Relaxed structures from a DFT study of the reaction BH2* → BH* + H* (decomposition of an adsorbed fragment; the group's H moves to a surface Si atom that is three or more bonds from its site, and its B atom bonds to a surface Si atom that is two bonds from its site) at the two atoms of one dimer (Si-BH2 and Si-H) on otherwise clean Si(001)-2×1, strained by +1.5% in its plane

They can include metastable forms and reference structures, such as a clean host or a free molecule. Learned potentials proposed many of the starting structures, and made any amorphous part.

A slab (BH35Si112), relaxed in r2SCAN+rVV10 with the first 64 atoms held:
148
Lattice="15.6054 0 0 0 15.6054 0 0 0 22.5" pbc="T T F"
H 1.951 0.807 6
H 5.852 0.807 6
H 9.753 0.807 6
H 13.655 0.807 6
H 1.951 3.094 6
H 5.852 3.094 6
H 9.753 3.094 6
H 13.655 3.094 6
H 1.951 4.708 6
H 5.852 4.708 6
H 9.753 4.708 6
H 13.655 4.708 6
H 1.951 6.996 6
H 5.852 6.996 6
H 9.753 6.996 6
H 13.655 6.996 6
H 1.951 8.61 6
H 5.852 8.61 6
H 9.753 8.61 6
H 13.655 8.61 6
H 1.951 10.897 6
H 5.852 10.897 6
H 9.753 10.897 6
H 13.655 10.897 6
H 1.951 12.511 6
H 5.852 12.511 6
H 9.753 12.511 6
H 13.655 12.511 6
H 1.951 14.798 6
H 5.852 14.798 6
H 9.753 14.798 6
H 13.655 14.798 6
Si 1.951 1.951 6.955
Si 5.852 1.951 6.955
Si 9.753 1.951 6.955
Si 13.655 1.951 6.955
Si 1.951 5.852 6.955
Si 5.852 5.852 6.955
Si 9.753 5.852 6.955
Si 13.655 5.852 6.955
Si 1.951 9.753 6.955
Si 5.852 9.753 6.955
Si 9.753 9.753 6.955
Si 13.655 9.753 6.955
Si 1.951 13.655 6.955
Si 5.852 13.655 6.955
Si 9.753 13.655 6.955
Si 13.655 13.655 6.955
Si 0 1.951 8.3
Si 3.901 1.951 8.3
Si 7.803 1.951 8.3
Si 11.704 1.951 8.3
Si 0 5.852 8.3
Si 3.901 5.852 8.3
Si 7.803 5.852 8.3
Si 11.704 5.852 8.3
Si 0 9.753 8.3
Si 3.901 9.753 8.3
Si 7.803 9.753 8.3
Si 11.704 9.753 8.3
Si 0 13.655 8.3
Si 3.901 13.655 8.3
Si 7.803 13.655 8.3
Si 11.704 13.655 8.3
Si 15.581 0 9.649
Si 15.543 3.9 9.638
Si 3.947 7.792 9.619
Si 7.786 7.802 9.634
Si 11.768 7.797 9.631
Si 15.592 7.799 9.638
Si 3.908 11.713 9.628
Si 7.755 11.704 9.636
Si 11.738 11.713 9.631
Si 15.553 11.708 9.63
Si 3.967 15.602 9.647
Si 3.928 3.906 9.657
Si 7.752 3.907 9.657
Si 11.702 3.91 9.662
Si 7.787 15.601 9.654
Si 11.74 15.596 9.663
Si 1.981 0.001 10.879
Si 1.918 3.899 10.879
Si 9.713 3.938 10.943
Si 1.982 7.798 10.876
Si 9.787 7.8 10.866
Si 1.921 11.706 10.878
Si 9.75 11.72 10.867
Si 9.757 15.58 10.939
Si 5.853 7.775 11.041
Si 5.815 11.724 11.048
Si 5.842 3.914 11.117
Si 13.626 3.897 11.086
Si 13.687 7.797 11.074
Si 13.648 11.715 11.07
Si 5.886 15.597 11.106
Si 13.67 15.601 11.099
Si 9.857 9.761 12.114
Si 1.948 1.95 12.188
Si 9.737 1.956 12.215
Si 1.948 5.85 12.186
Si 1.969 9.751 12.178
Si 1.949 13.656 12.187
Si 9.705 5.91 12.255
Si 9.743 13.614 12.255
Si 5.795 9.745 12.356
Si 13.708 9.759 12.442
Si 5.851 1.948 12.5
Si 13.648 1.951 12.495
Si 13.665 5.85 12.476
Si 5.863 5.88 12.522
Si 5.852 13.63 12.507
Si 13.649 13.648 12.497
Si 7.914 9.735 13.374
Si 11.652 9.763 13.633
Si 3.78 1.848 13.718
Si 11.577 1.859 13.726
Si 0.115 2.049 13.717
Si 7.912 2.031 13.739
Si 0.119 5.746 13.717
Si 11.601 5.918 13.702
Si 3.779 5.96 13.714
Si 3.803 9.648 13.703
Si 0.141 9.855 13.701
Si 0.118 13.547 13.716
Si 11.577 13.669 13.733
Si 3.78 13.759 13.715
Si 7.91 5.939 13.826
Si 7.89 13.473 13.811
Si 2.904 3.904 14.445
Si 1.008 7.799 14.434
Si 2.917 11.7 14.433
Si 0.999 15.601 14.442
Si 10.683 3.904 14.459
Si 8.789 15.558 14.485
Si 10.979 7.878 14.872
Si 8.591 8.005 14.932
Si 8.642 11.464 14.941
Si 11.03 11.664 14.866
Si 11.013 15.574 15.047
Si 3.227 0 15.137
Si 0.674 3.897 15.13
Si 8.475 3.946 15.054
Si 3.236 7.808 15.128
Si 0.691 11.696 15.123
B 7.777 9.752 15.505
H 6.596 9.767 15.713
H 11.522 7.894 16.262
H 11.543 11.609 16.266

A slab (BH35Si112), relaxed in r2SCAN+rVV10 with the first 64 atoms held:
148
Lattice="15.6054 0 0 0 15.6054 0 0 0 22.5" pbc="T T F"
H 1.951 0.807 6
H 5.852 0.807 6
H 9.753 0.807 6
H 13.655 0.807 6
H 1.951 3.094 6
H 5.852 3.094 6
H 9.753 3.094 6
H 13.655 3.094 6
H 1.951 4.708 6
H 5.852 4.708 6
H 9.753 4.708 6
H 13.655 4.708 6
H 1.951 6.996 6
H 5.852 6.996 6
H 9.753 6.996 6
H 13.655 6.996 6
H 1.951 8.61 6
H 5.852 8.61 6
H 9.753 8.61 6
H 13.655 8.61 6
H 1.951 10.897 6
H 5.852 10.897 6
H 9.753 10.897 6
H 13.655 10.897 6
H 1.951 12.511 6
H 5.852 12.511 6
H 9.753 12.511 6
H 13.655 12.511 6
H 1.951 14.798 6
H 5.852 14.798 6
H 9.753 14.798 6
H 13.655 14.798 6
Si 1.951 1.951 6.955
Si 5.852 1.951 6.955
Si 9.753 1.951 6.955
Si 13.655 1.951 6.955
Si 1.951 5.852 6.955
Si 5.852 5.852 6.955
Si 9.753 5.852 6.955
Si 13.655 5.852 6.955
Si 1.951 9.753 6.955
Si 5.852 9.753 6.955
Si 9.753 9.753 6.955
Si 13.655 9.753 6.955
Si 1.951 13.655 6.955
Si 5.852 13.655 6.955
Si 9.753 13.655 6.955
Si 13.655 13.655 6.955
Si 0 1.951 8.3
Si 3.901 1.951 8.3
Si 7.803 1.951 8.3
Si 11.704 1.951 8.3
Si 0 5.852 8.3
Si 3.901 5.852 8.3
Si 7.803 5.852 8.3
Si 11.704 5.852 8.3
Si 0 9.753 8.3
Si 3.901 9.753 8.3
Si 7.803 9.753 8.3
Si 11.704 9.753 8.3
Si 0 13.655 8.3
Si 3.901 13.655 8.3
Si 7.803 13.655 8.3
Si 11.704 13.655 8.3
Si 3.956 0.001 9.638
Si 15.577 0.001 9.647
Si 3.916 3.902 9.647
Si 7.744 3.906 9.65
Si 15.539 3.899 9.636
Si 3.963 7.802 9.633
Si 7.789 7.803 9.64
Si 11.776 7.794 9.627
Si 15.593 7.803 9.645
Si 3.921 11.703 9.642
Si 7.757 11.702 9.641
Si 11.744 11.715 9.626
Si 15.552 11.705 9.636
Si 7.783 15.603 9.649
Si 11.7 3.908 9.657
Si 11.739 15.598 9.659
Si 1.974 0.002 10.878
Si 1.912 3.899 10.878
Si 9.708 3.93 10.928
Si 1.988 7.803 10.88
Si 9.798 7.792 10.857
Si 1.925 11.702 10.881
Si 9.76 11.722 10.856
Si 9.755 15.582 10.927
Si 5.87 0.004 11.085
Si 5.824 3.905 11.095
Si 13.623 3.894 11.082
Si 5.873 7.801 11.076
Si 13.683 7.803 11.084
Si 5.832 11.699 11.08
Si 13.642 11.71 11.081
Si 13.666 15.603 11.096
Si 9.886 9.759 12.085
Si 1.939 1.95 12.188
Si 9.729 1.954 12.209
Si 1.942 5.85 12.184
Si 9.7 5.896 12.239
Si 1.974 9.752 12.191
Si 9.744 13.619 12.239
Si 1.939 13.656 12.183
Si 5.84 1.951 12.49
Si 13.639 1.951 12.495
Si 13.662 5.844 12.47
Si 5.834 5.863 12.488
Si 5.862 9.748 12.472
Si 13.675 9.758 12.473
Si 5.82 13.65 12.472
Si 13.639 13.653 12.492
Si 8.047 9.741 13.47
Si 3.772 1.845 13.715
Si 11.565 1.856 13.727
Si 7.898 2.048 13.729
Si 0.106 2.054 13.718
Si 0.114 5.745 13.715
Si 11.6 5.897 13.695
Si 3.77 5.954 13.71
Si 3.806 9.644 13.733
Si 11.611 9.76 13.683
Si 0.131 9.854 13.706
Si 7.848 13.529 13.742
Si 0.107 13.552 13.71
Si 11.571 13.69 13.731
Si 3.766 13.76 13.708
Si 7.867 5.873 13.762
Si 0.991 -0.001 14.439
Si 2.893 3.9 14.439
Si 10.652 3.896 14.443
Si 1.003 7.8 14.435
Si 2.912 11.699 14.442
Si 8.778 15.583 14.458
Si 10.931 7.816 14.884
Si 8.522 7.877 14.935
Si 10.993 11.717 14.886
Si 8.585 11.593 14.967
Si 0.665 3.9 15.137
Si 8.439 3.942 15.081
Si 3.228 7.794 15.138
Si 0.683 11.703 15.117
Si 3.22 15.604 15.134
Si 10.998 15.58 15.068
B 8.29 9.739 15.595
H 9.451 9.754 15.922
H 11.458 7.839 16.281
H 11.5 11.658 16.289
